Relaxed structures: amorphous Si52Al30Y18 oxide

A learned potential made each cell by melting and quenching, and DFT then relaxed it at 0 K.

A cell of the glass, with its volume free (Al11O65Si19Y7), relaxed in r2SCAN+rVV10:
102
Lattice="10.8795 0 0 0 10.8795 0 0 0 10.8795" pbc="T T T"
Y 8.116 6.453 0.092
Si 4.524 0.497 0.514
O 8.407 1.229 0.501
O 5.17 9.849 0.524
O 1.377 9.95 0.637
O 4.983 6.949 0.684
O 0.997 1.771 0.809
O 9.364 3.563 0.837
O 7.458 8.215 0.78
O 4.129 4.427 0.871
O 5.601 1.535 1.052
Si 2.096 8.526 1.145
Si 10.299 7.892 1.303
Si 1.602 0.471 1.492
O 3.218 0.613 1.451
Si 5.03 5.58 1.527
Al 7.163 1.265 1.707
O 0.975 7.556 1.737
Al 6.331 9.094 1.672
O 6.557 5.156 1.875
O 9.903 9.308 1.92
O 9.492 6.636 1.955
O 3.167 8.656 2.305
Si 9.244 3.154 2.437
O 7.164 10.542 2.59
O 7.678 2.656 2.706
O 0.987 0.061 3.003
O 4.346 6.115 2.964
O 10.338 2.254 3.092
O 5.545 8.475 3.109
O 9.07 4.55 3.256
Si 4.126 7.77 3.267
Al 7.252 4.592 3.384
Al 10.509 9.609 3.494
Al 9.517 6.322 3.731
O 2.212 2.459 3.966
Al 0.703 1.561 4.064
O 7.711 6.316 4.111
Si 7.781 10.295 4.124
O 10.512 7.892 4.176
O 9.335 10.67 4.244
O 6.219 4.088 4.725
O 3.419 7.625 4.709
O 7.656 8.809 4.714
O 2.164 5.147 4.786
O 6.821 0.314 5.081
Si 2.083 3.566 5.128
Y 4.396 5.403 5.215
O 10.194 5.544 5.332
Si 7.249 7.36 5.28
O 0.48 3.198 5.515
O 0.628 0.7 5.648
Y 1.107 7.156 5.62
O 8.719 3.103 5.769
O 5.735 7.232 5.751
Si 10.031 4.05 5.94
O 1.8 9.215 5.855
Al 6.994 3.354 6.127
O 3.22 3.363 6.295
Si 1.767 10.699 6.44
O 3.313 0.259 6.546
O 8.243 6.982 6.496
Si 6.651 0.398 6.682
Y 4.108 8.62 6.695
O 6.164 1.936 6.89
O 3.624 6.255 6.977
O 8.145 0.078 7.358
O 6.807 4.457 7.426
O 10.555 8.046 7.398
O 5.628 10.276 7.427
Y 10.192 1.198 7.588
O 10.222 3.897 7.589
Si 9.134 7.398 7.743
O 1.147 5.655 7.807
Y 3.917 1.925 7.875
O 1.174 0.04 7.977
O 2.279 7.932 8.098
Si 2.581 6.348 8.158
Si 10.732 5.043 8.64
O 8.186 8.405 8.606
O 9.445 6.066 8.703
Si 8.286 10.015 8.825
O 4.845 8.389 8.939
Si 6.599 4.151 8.991
O 5.099 3.448 9.144
O 9.795 10.449 9.104
Y 0.691 9.057 9.252
Al 5.441 9.98 9.366
O 7.802 3.123 9.525
O 3.358 5.803 9.495
O 10.257 2.175 9.619
O 2.523 2.964 9.563
O 4.304 0.501 9.731
O 7.061 10.494 9.68
O 6.579 5.48 9.856
O 0.371 4.54 10.048
Al 3.765 4.115 10.103
Al 4.147 7.364 10.143
Al 0.914 2.863 10.341
Si 8.909 2.479 10.537
O 10.227 7.809 10.572
O 2.607 8.071 10.591

A cell of the glass, with its volume free (Al11O65Si19Y7), relaxed in r2SCAN+rVV10:
102
Lattice="10.8862 0 0 0 10.8862 0 0 0 10.8862" pbc="T T T"
O 5.581 3.707 0.08
O 5.923 6.377 0.12
O 3.483 5.356 0.272
Al 1.917 4.734 0.532
Si 5.017 5.147 0.643
O 7.129 9.628 0.631
O 7.925 2.518 0.779
Si 6.095 10.78 0.927
Al 3.124 0.01 0.996
O 10.499 1.568 0.984
O 9.836 9.911 1.048
O 4.647 9.941 1.072
O 9.235 6.727 1.188
O 9.889 4.12 1.321
O 1.985 3.251 1.401
O 0.914 5.937 1.431
Si 9.367 2.622 1.519
Al 1.508 7.836 1.464
O 1.678 10.092 1.507
Si 10.212 5.633 1.808
Al 0.209 0.075 1.946
Y 8.065 8.291 1.961
O 3.138 7.693 2.068
O 3.609 1.223 2.172
O 5.273 5.026 2.242
O 6.258 0.721 2.333
Al 4.536 8.625 2.289
Si 2.566 2.403 2.605
O 5.898 7.598 2.748
O 1.293 1.476 3.103
O 8.945 2.328 3.076
O 0.833 7.965 3.099
O 8.15 10.447 3.35
Al 7.567 1.24 3.397
O 9.987 5.637 3.447
Si 5.508 6.109 3.421
O 10.646 10.596 3.743
O 3.405 3.171 3.753
O 4.128 9.492 3.771
O 9.229 8.276 4.043
Y 4.824 0.625 4.107
Al 10.596 7.14 4.144
O 4.016 6.124 4.219
O 6.769 5.667 4.279
Si 9.286 9.87 4.314
O 6.699 2.278 4.536
Y 2.63 8.057 4.478
Y 8.179 4.127 4.632
Al 0.796 0.864 4.66
Al 3.245 4.557 4.797
O 1.543 4.562 5.129
O 0.181 2.195 5.52
O 1.897 10.695 5.509
O 0.73 7.278 5.551
O 6.397 10.733 5.57
O 9.072 10.342 5.834
O 3.941 1.41 5.909
Si 0.46 3.713 5.979
O 9.914 4.493 6.021
O 4.102 4.515 6.359
Si 3.003 0.288 6.615
Si 7.597 10.545 6.576
Y 5.781 2.646 6.75
O 7.397 4.073 6.654
O 3.877 9.824 6.91
O 3.729 7.294 6.971
O 9.248 7.453 7.081
Al 0.096 7.302 7.158
O 7.792 1.1 7.382
O 1.046 3.574 7.522
Si 3.975 5.698 7.497
O 7.503 9.347 7.654
Y 8.812 4.902 7.948
O 2.364 0.917 7.969
O 0.767 8.617 7.979
Si 3.962 8.626 8.01
O 0.058 5.851 8.15
Si 8.404 8.153 8.27
O 4.899 1.692 8.448
O 5.272 5.547 8.401
O 2.619 5.59 8.367
O 9.742 2.685 8.616
Si 1.247 4.814 8.563
Si 8.486 1.695 8.733
O 5.292 8.32 8.821
O 7.662 6.82 8.852
Si 3.461 1.644 9.079
O 7.308 2.757 9.214
O 2.914 9.072 9.185
Al 5.978 6.826 9.348
O 2.715 3.016 9.396
Si 1.308 9.001 9.426
O 9.219 8.78 9.539
Y 0.788 2.027 9.681
O 8.871 0.497 9.757
O 0.407 10.43 9.774
O 0.809 4.373 10.065
Si 9.732 10.1 10.316
O 2.973 0.76 10.363
O 5.966 1.069 10.727
Si 6.62 2.55 10.687
O 1.064 8.035 10.675

A cell of the glass, with its volume free (Al10O62Si19Y6), relaxed in r2SCAN+rVV10:
97
Lattice="10.6951 0 0 0 10.6951 0 0 0 10.6951" pbc="T T T"
Al 1.448 9.098 0.13
Y 0.27 1.636 0.192
Y 8.42 10.109 0.228
O 9.411 3.672 0.394
O 6.158 8.551 0.423
O 1.048 7.502 0.744
Y 5.513 1.589 0.775
O 1.567 0.046 0.947
O 2.754 5.415 0.851
Al 10.067 7.112 0.856
O 2.975 8.82 1.29
O 4.328 3.262 1.442
O 9.321 0.974 1.645
Al 2.655 3.713 1.638
Si 8.997 4.508 1.743
O 4.113 0.289 1.823
O 7.622 5.256 1.838
Al 2.692 7.077 1.807
O 9.051 8.231 1.78
O 10.24 5.634 1.91
O 7.062 10.6 1.921
Y 5.466 5.087 1.96
Si 2.695 10.292 2.045
O 1.025 3.055 2.071
O 6.971 2.415 2.339
O 4.425 6.94 2.305
Si 7.954 1.125 2.531
Y 5.414 9.033 2.497
O 9.273 3.513 3.019
O 2.904 4.437 3.296
O 1.637 7.118 3.313
Si 0.136 3.08 3.423
Si 8.953 8.336 3.405
Al 0.296 6.032 3.536
O 2.08 10.006 3.483
O 7.338 8.345 3.882
O 9.74 9.629 3.859
O 8.259 1.129 4.115
O 5.417 4.275 4.081
O 9.702 7.049 4.128
O 5.362 10.435 4.137
O 0.152 1.731 4.195
O 0.359 4.445 4.414
Al 1.93 8.559 4.447
Y 7.172 3.098 4.599
Si 3.859 4.269 4.59
Al 9.775 0.438 4.677
O 3.588 8.175 4.818
O 3.493 2.892 5.388
Si 5.632 0.28 5.608
O 3.744 5.572 5.574
Si 7.026 8.378 5.555
O 0.723 8.477 5.741
O 6.309 1.724 5.825
Si 4.206 7.106 5.829
O 5.856 7.26 5.813
O 1.716 0.941 6.084
O 8.485 4.37 6.064
Al 10.315 4.417 6.119
O 8.533 8.052 6.06
Si 10.126 7.625 6.22
O 6.582 9.761 6.252
O 9.907 0.426 6.406
Si 3.133 1.656 6.383
O 4.218 0.468 6.454
O 10.537 6.088 6.498
O 0.142 2.978 6.893
Si 0.401 1.385 6.968
O 3.518 7.476 7.27
Si 7.852 4.772 7.536
O 6.318 4.357 7.715
O 2.738 2.315 7.824
O 8.011 6.347 7.874
O 10.023 8.241 7.914
O 0.604 0.737 8.475
Al 0.326 9.686 8.493
O 8.781 3.948 8.59
Si 3.425 8.262 8.643
Si 8.675 7.527 8.739
O 4.761 9.135 8.821
O 3.012 4.656 8.946
O 7.585 8.724 8.989
O 2.018 9.085 8.996
Si 3.059 3.023 9.199
Al 5.733 3.924 9.283
O 4.599 2.613 9.494
Si 6.111 9.272 9.693
O 9.019 1.505 9.769
O 3.363 7.177 9.838
O 6.467 0.131 9.939
Si 8.488 3.006 9.872
Si 3.559 5.627 10.113
O 9.236 6.898 10.082
O 10.493 9.607 10.188
O 6.946 3.171 10.293
O 5.142 5.281 10.275
O 2.134 2.796 10.508

A cell of the glass, with its volume free (Al12O65Si19Y6), relaxed in r2SCAN+rVV10:
102
Lattice="10.8111 0 0 0 10.8111 0 0 0 10.8111" pbc="T T T"
Si 6.403 1.092 0.05
O 2.062 6.305 0.076
Si 9.299 7.198 0.315
Si 3.578 10.777 0.34
O 4.908 0.879 0.656
O 6.701 5.571 0.815
Al 5.247 6.523 0.776
O 10.47 8.227 0.809
O 2.328 0.729 0.923
Al 1.398 2.209 1.082
O 3.837 9.361 1.074
O 9.426 10.608 1.073
O 0.353 4.713 1.322
O 7.355 1.118 1.358
O 8.6 3.745 1.435
O 4.049 5.428 1.42
Al 9.113 1.745 1.513
O 2.562 3.46 1.532
Al 2.061 5.281 1.519
Si 7.059 4.323 1.72
O 9.06 6.252 1.662
O 5.867 3.219 1.807
Al 4.193 3.794 2.011
Si 9.935 9.311 1.953
Si 9.789 4.802 2.058
O 5.436 7.709 2.1
O -0.001 1.913 2.174
Si 4.401 8.921 2.525
O 8.587 8.711 2.577
O 0.346 9.809 2.858
O 1.993 5.983 3.165
Y 6.244 1.271 3.253
O 7.247 4.835 3.266
O 5.178 10.093 3.35
O 8.45 2.007 3.432
Y 7.43 7.161 3.376
O 3.128 8.608 3.456
O 4.12 3.437 3.701
O 9.759 4.51 3.651
Al 1.602 9.259 3.889
Al 8.065 3.559 4.302
Y 10.47 1.124 4.358
Si 1.833 6.458 4.67
O 9.304 10.023 4.744
O 8.977 6.806 4.813
O 1.7 10.805 4.815
O 6.362 2.949 4.878
Si 5.028 3.894 4.933
O 1.021 7.893 4.861
O 5.564 8.005 4.936
O 5.467 5.45 5.038
O 6.77 0.023 5.057
Al 9.834 5.349 5.339
Al 5.339 9.82 5.296
O 4.156 0.517 5.54
O 0.884 5.378 5.508
O 3.217 6.595 5.585
Si 4.831 6.782 5.711
O 8.768 4.019 5.846
Si 8.189 10.586 5.784
O 0.177 2.678 5.98
Si 2.602 0.209 6.132
O 8.801 1.22 6.119
Y 9.909 8.304 6.119
O 4.053 3.541 6.22
Al 4.35 1.87 6.743
Al 9.343 2.674 6.943
Y 1.713 3.75 6.894
O 8.006 9.352 6.854
O 0.045 10.122 6.881
O 2.569 1.585 7.038
O 5.258 9.575 7.035
O 2.654 9.743 7.096
O 9.736 6.195 7.191
O 5.334 6.779 7.293
O 5.577 1.938 7.87
O 8.042 2.886 8.102
O 10.445 1.499 8.292
O 1.123 5.762 8.432
Y 6.448 8.882 8.425
Si 10.632 10.654 8.354
O 10.298 3.907 8.509
Si 6.564 2.986 8.598
O 5.988 4.538 8.577
Si 10.309 5.577 8.552
Si 5.08 5.851 8.637
O 3.505 5.448 8.72
Si 2.505 9.562 8.704
O 2.548 7.961 8.904
O 9.38 9.993 9.074
O 1.146 10.264 9.224
Si 2.316 6.424 9.35
Si 10.439 2.548 9.572
O 3.659 10.336 9.561
O 5.334 6.946 9.831
O 9.721 6.208 9.9
O 6.891 10.572 10.026
O 6.47 2.521 10.151
O 1.072 2.681 10.21
Al 8.5 9.927 10.527
O 9.33 2.057 10.57
O 8.091 8.168 10.599

A cell of the glass, with its volume free (Al11O65Si19Y7), relaxed in r2SCAN+rVV10:
102
Lattice="10.9655 0 0 0 10.9655 0 0 0 10.9655" pbc="T T T"
O 1.774 7.218 0.215
O 9.803 6.762 0.293
O 7.192 7.777 0.33
Si 5.697 8.389 0.302
O 4.619 1.264 0.545
Y 6.805 1.411 0.604
O 2.777 4.882 0.576
O 6.155 3.716 0.809
Si 1.567 3.943 0.961
Al 3.415 6.479 1.029
Al 0.389 6.699 1.117
O 8.643 10.246 1.115
Y 8.937 4.803 1.298
O 8.664 2.569 1.435
O 3.362 10.126 1.381
O 0.297 4.892 1.489
O 4.863 5.825 1.875
O 5.586 8.716 1.959
O 2.166 2.875 2.094
Si 5.699 4.524 2.167
Si 4.029 9.07 2.382
O 3.152 7.722 2.591
Y 7.923 8.958 2.609
O 10.94 1.781 2.659
O 6.286 0.826 2.818
Y 4.056 1.335 2.79
Si 9.405 2.099 2.778
O 7.221 4.954 2.771
O 0.498 7.349 2.754
O 8.812 6.72 2.869
O 5.031 3.481 3.238
Si 1.334 2.243 3.401
O 8.731 0.854 3.546
O 4.354 9.971 3.724
O 2.143 0.946 3.844
O 9.245 3.425 3.782
Al 1.873 7.403 3.961
Al 10.135 7.462 3.953
O 9.585 9.127 3.957
Si 7.203 0.858 4.133
Si 7.926 5.902 4.088
O 6.683 6.956 4.293
O 2.311 5.789 4.372
O 1.132 3.406 4.469
O 2.302 9.024 4.83
O 7.2 2.241 5.035
O 7.161 10.495 5.038
O 9.299 6.287 5.15
Si 3.853 9.311 5.13
O 4.593 1.523 5.176
Si 8.381 3.387 5.161
O 7.425 4.694 5.207
O 0.432 7.619 5.241
O 4.514 7.855 5.289
Y 5.152 3.641 5.446
Si 1.884 4.577 5.366
Y 0.318 10.011 5.483
Si 5.895 7.176 5.679
O 3.226 3.982 6.022
O 10.771 1.017 6.218
O 0.765 5.039 6.435
Al 10.789 6.45 6.418
O 4.391 10.132 6.38
O 9.272 3.251 6.468
O 6.988 8.046 6.494
Si 4.429 0.794 6.612
O 5.465 5.907 6.632
Al 8.028 10.341 6.551
O 9.501 9.454 6.811
Si 9.821 1.869 7.159
O 8.394 1 7.288
O 2.993 0.983 7.35
O 5.633 1.281 7.548
O 1.346 9.781 7.669
O 10.938 7.296 7.996
O 6.989 9.997 7.983
Si 6.928 8.394 8.082
Si 4.852 6.197 8.204
O 3.335 6.649 8.159
Al 9.902 8.661 8.308
Si 2.213 0.001 8.375
Al 7.08 1.076 8.547
O 10.295 2.302 8.644
O 5.724 7.548 8.692
O 8.315 7.789 8.758
O 5.303 4.944 9.064
Y 2.053 7.957 9.142
O 1.461 1.003 9.363
O 3.16 10.119 9.436
O 6.867 2.531 9.553
O 10.052 9.536 9.792
O 7.996 0.372 9.926
Si 0.244 1.861 9.918
Al 6.466 4.144 10.055
O 7.872 5.217 10.335
Al 8.349 6.909 10.321
O 5.646 9.871 10.614
O 0.837 3.12 10.721
Si 9.29 10.674 10.66
Al 4.094 10.704 10.839
O 10.358 0.915 10.906
O 4.343 7.583 10.928

A cell of the glass, with its volume free (Al11O65Si19Y7), relaxed in r2SCAN+rVV10:
102
Lattice="11.0329 0 0 0 11.0329 0 0 0 11.0329" pbc="T T T"
O 6.225 5.762 0.324
O 1.27 0.983 0.685
O 3.881 1.558 0.749
O 9.155 0.483 0.82
O 8.2 2.874 0.816
O 2.87 8.913 0.903
O 6.444 0.864 1.06
O 2.311 3.802 1.283
Si 3.286 5.066 1.257
O 10.208 5.101 1.32
O 0.498 7.638 1.296
Si 7.951 1.359 1.414
Al 10.733 0.635 1.476
Al 2.408 2.079 1.501
Si 5.023 1.142 1.796
Si 6.139 5.559 1.897
O 8.613 7.492 1.927
Si 2.03 7.943 1.894
O 2.613 6.386 1.962
Al 10.113 6.67 2.149
O 4.594 4.966 2.234
O 10.9 10.269 2.54
O 6.976 9.454 2.581
O 4.549 10.799 2.641
O 10.864 2.047 2.698
O 7.242 4.766 2.697
O 5.991 7.039 2.658
Y 9.08 3.78 2.877
Si 7.402 7.953 2.86
O 8.13 1.651 3.007
O 5.109 2.21 2.989
O 2.298 1.595 3.195
O 2.41 8.408 3.383
Al 5.822 10.091 3.633
O 9.934 6.025 3.789
Si 0.862 1.783 3.926
Y 3.863 6.522 3.986
Si 10.565 10.247 4.112
Y 2.836 10.571 4.133
O 7.71 7.835 4.479
Al 5.352 1.702 4.634
O 0.678 0.308 4.661
O 6.497 0.271 4.682
O 9.141 10.692 4.709
Al 8.095 1.289 4.797
O 0.02 8.846 4.757
O 4.811 9.146 4.766
O 9.346 2.699 4.965
O 6.697 2.779 5.052
O 5.276 5.121 5.08
O 2.369 5.266 5.107
Al 8.812 6.552 5.06
O 0.889 2.75 5.198
O 3.963 1.111 5.503
Si 6.597 4.306 5.589
O 7.944 5.141 5.559
Si 10.518 3.03 6.025
O 3.796 7.268 6.104
Si 4.007 8.833 6.186
O 2.758 9.836 6.207
O 10.793 4.614 6.307
Si 1.218 5.394 6.256
Si 10.935 8.2 6.254
O 0.889 6.97 6.404
O 9.387 7.69 6.352
Y 7.908 9.568 6.496
O 7.992 0.903 6.605
Y 4.096 5.322 6.979
O 6.116 4.031 7.161
O 10.292 2.048 7.305
O 0.149 9.336 7.361
O 2.006 4.919 7.605
O 4.767 9.19 7.578
Y 3.605 0.533 7.652
Si 8.965 1.21 7.864
O 5.384 1.587 8.17
O 7.063 8.546 8.215
O 9.179 10.601 8.224
Si 5.616 3.113 8.438
O 5.263 6.542 8.624
Si 5.59 8.178 8.686
O 4.262 4.004 8.779
Si 10.518 9.79 8.795
O 2.333 1.844 8.936
O 8.332 2.013 9.067
O 0.285 10.937 9.515
Y 2.03 3.955 9.561
O 6.414 3.757 9.721
O 2.133 7.945 9.731
O 10.329 8.49 9.711
O 3.011 10.464 9.731
Al 1.724 0.631 10.034
O 9.057 4.745 9.978
Al 5.28 5.284 9.974
O 4.804 8.6 10.066
Al 8.092 3.338 10.156
O 0.498 5.79 10.18
Si 3.228 8.967 10.324
Al 0.562 7.511 10.351
O 0.193 3.3 10.53
Si 10.452 4.688 10.758
O 3.637 5.334 10.751
